Relaxed structures: Ni2In3 with Ag on 4 of 8 Ni sites

The cell and atoms relaxed within their starting symmetry. The learned potential PET-MAD chose the sites of any additives.

The crystal (Ag2In6Ni2), relaxed in r2SCAN:
{"group": "C2/m", "cell": {"a": 13.386, "b": 4.538, "c": 8.039, "beta": 125.46}, "sites": [["Ag", "4i", 0.1778, 0.5, 0.5087], ["In", "4i", 0.0627, 0, 0.2208], ["In", "4i", 0.079, 0.5, 0.7521], ["In", "4i", 0.2425, 0.5, 0.2202], ["Ni", "4i", 0.1776, 0, 0.0153]]}
